Relaxed structures: Pnna BiTaO4(010) on P-3m1 MgBe2N2(0001)

1 cell of BiTaO4(010) on 4 of MgBe2N2(0001), with [001] along [1-100]; the film is strained by +4.3% and +2.5% in the plane and −2.0% along its normal. The learned potential PET-MAD placed the film on the substrate, for up to three pairs of terminations. DFT then relaxed up to 6 Å on each side of the interface, with the rest of the substrate held and the rest of the film rigid, and the same atoms of each slab alone.

The interface (32 Be, 8 Bi, 16 Mg, 32 N, 32 O and 8 Ta atoms), relaxed in r2SCAN+rVV10:
128
Lattice="0 5.0874 0 -5.8744 0 0 0 0 56" pbc="T T F"
Be -4.403 0.849 6.865
Be -1.466 0.849 6.865
Be -5.872 3.392 6.865
Be -2.935 3.392 6.865
N -5.872 1.696 7.213
N -2.935 1.696 7.213
N -4.404 4.24 7.213
N -1.466 4.24 7.213
Mg -5.869 0.002 8.66
Mg -2.932 0.002 8.66
Mg -4.4 2.545 8.66
Mg -1.463 2.545 8.66
N -4.402 0.849 10.061
N -1.465 0.849 10.061
N -5.87 3.393 10.061
N -2.933 3.393 10.061
Be -5.872 1.697 10.533
Be -2.934 1.697 10.533
Be -4.403 4.241 10.533
Be -1.466 4.241 10.533
Be -4.406 0.848 11.825
Be -1.469 0.848 11.825
Be -2.937 3.392 11.825
Be 0 3.392 11.825
N -2.937 1.696 12.304
N 0 1.696 12.304
N -4.406 4.239 12.304
N -1.469 4.239 12.304
Mg -2.937 0 13.701
Mg 0 0 13.701
Mg -4.406 2.544 13.701
Mg -1.469 2.544 13.701
N -4.406 0.848 15.097
N -1.469 0.848 15.097
N -2.937 3.392 15.097
N 0 3.392 15.097
Be -2.937 1.696 15.577
Be 0 1.696 15.577
Be -4.406 4.239 15.577
Be -1.469 4.239 15.577
Be -4.406 0.848 16.878
Be -1.469 0.848 16.878
Be -2.937 3.392 16.878
Be 0 3.392 16.878
N -2.937 1.696 17.357
N 0 1.696 17.357
N -4.406 4.239 17.357
N -1.469 4.239 17.357
Mg -2.937 0 18.754
Mg 0 0 18.754
Mg -4.406 2.544 18.754
Mg -1.469 2.544 18.754
N -4.406 0.848 20.151
N -1.469 0.848 20.151
N -2.937 3.392 20.151
N 0 3.392 20.151
Be -2.937 1.696 20.63
Be 0 1.696 20.63
Be -4.406 4.239 20.63
Be -1.469 4.239 20.63
Be -4.391 0.827 21.921
Be -1.479 0.866 21.923
Be -2.937 3.406 21.936
Be -0.006 3.379 21.927
N -2.931 1.698 22.42
N -0.005 1.691 22.392
N -4.404 4.235 22.392
N -1.476 4.245 22.41
Mg -0.035 0.012 23.713
Mg -4.409 2.485 23.753
Mg -2.856 0.028 23.89
Mg -1.507 2.582 23.9
N -5.832 3.362 25.108
N -4.443 0.799 25.202
N -3.038 3.388 25.249
Be -4.5 4.229 25.335
N -1.438 0.861 25.36
Be -5.86 1.693 25.603
Be -3.048 1.709 25.873
Be -0.97 4.377 25.925
Bi -3.163 4.15 27.429
O -1.013 3.951 27.532
O -3.402 1.984 27.558
O -5 0.311 29.056
O -2.092 0.467 29.274
Ta -3.492 1.685 29.533
Ta -0.523 4.257 29.471
O -5.193 2.811 29.903
O -2.297 3.099 29.969
O -3.702 0.984 31.395
O -0.704 4.871 31.353
Bi -5.699 1.463 32.392
Bi -2.786 4.376 32.408
O -1.782 0.821 33.532
O -4.753 4.979 33.504
O -3.404 2.936 34.639
O -0.486 2.903 34.679
Ta -2.186 1.661 35.274
Ta -5.123 4.203 35.286
O -3.425 0.361 35.882
O -0.468 0.39 35.921
O -4.721 3.365 37.028
O -1.816 2.434 37.056
Bi -5.723 1.83 38.152
Bi -2.764 4.01 38.166
O -3.762 2.471 39.286
O -0.792 3.409 39.26
O -5.064 0.393 40.439
O -2.144 0.358 40.401
Ta -3.364 1.635 41.031
Ta -0.427 4.177 41.045
O -2.126 2.936 41.635
O -5.081 2.903 41.676
O -3.731 0.866 42.816
O -0.821 5.012 42.791
Bi -5.699 1.463 43.911
Bi -2.786 4.376 43.927
O -4.762 4.935 44.959
O -1.808 0.815 45.086
O -0.56 2.962 46.136
O -3.449 2.965 46.161
Ta -2.247 1.643 46.835
Ta -5.058 4.072 46.752
O -3.527 0.411 47.345
O -0.373 0.453 47.357
O -4.917 3.241 48.486
O -1.763 2.223 48.614
Bi -5.776 1.494 49.142

The strained slab of Pnna BiTaO4(010) alone (8 Bi, 32 O and 8 Ta atoms), relaxed in r2SCAN+rVV10:
48
Lattice="0 5.0874 0 -5.8744 0 0 0 0 35.84" pbc="T T F"
Bi -2.881 4.362 7.014
O -0.976 3.622 7.462
O -3.67 2.546 7.582
O -4.956 0.248 8.678
O -2.275 0.32 8.757
Ta -0.44 4.186 9.22
Ta -3.506 1.768 9.34
O -5.148 2.818 9.901
O -2.15 2.897 9.932
O -0.848 5.015 10.975
O -3.793 0.892 11.119
Bi -5.763 1.452 12.152
Bi -2.851 4.365 12.168
O -1.847 0.81 13.293
O -4.818 4.968 13.264
O -3.469 2.925 14.4
O -0.551 2.892 14.44
Ta -2.25 1.649 15.035
Ta -5.188 4.192 15.046
O -3.49 0.35 15.643
O -0.533 0.379 15.681
O -1.881 2.423 16.817
O -4.786 3.354 16.788
Bi -5.788 1.819 17.912
Bi -2.828 3.999 17.927
O -3.826 2.46 19.047
O -0.857 3.398 19.02
O -2.209 0.347 20.161
O -5.129 0.381 20.2
Ta -3.429 1.624 20.791
Ta -0.491 4.166 20.806
O -5.146 2.892 21.437
O -2.191 2.925 21.395
O -3.796 0.855 22.577
O -0.886 5.001 22.552
Bi -5.763 1.452 23.672
Bi -2.851 4.365 23.688
O -4.827 4.924 24.72
O -1.873 0.804 24.846
O -3.514 2.954 25.921
O -0.625 2.951 25.896
Ta -5.123 4.061 26.512
Ta -2.312 1.631 26.596
O -3.592 0.4 27.105
O -0.438 0.442 27.118
O -4.981 3.229 28.246
O -1.828 2.212 28.375
Bi -5.841 1.483 28.903
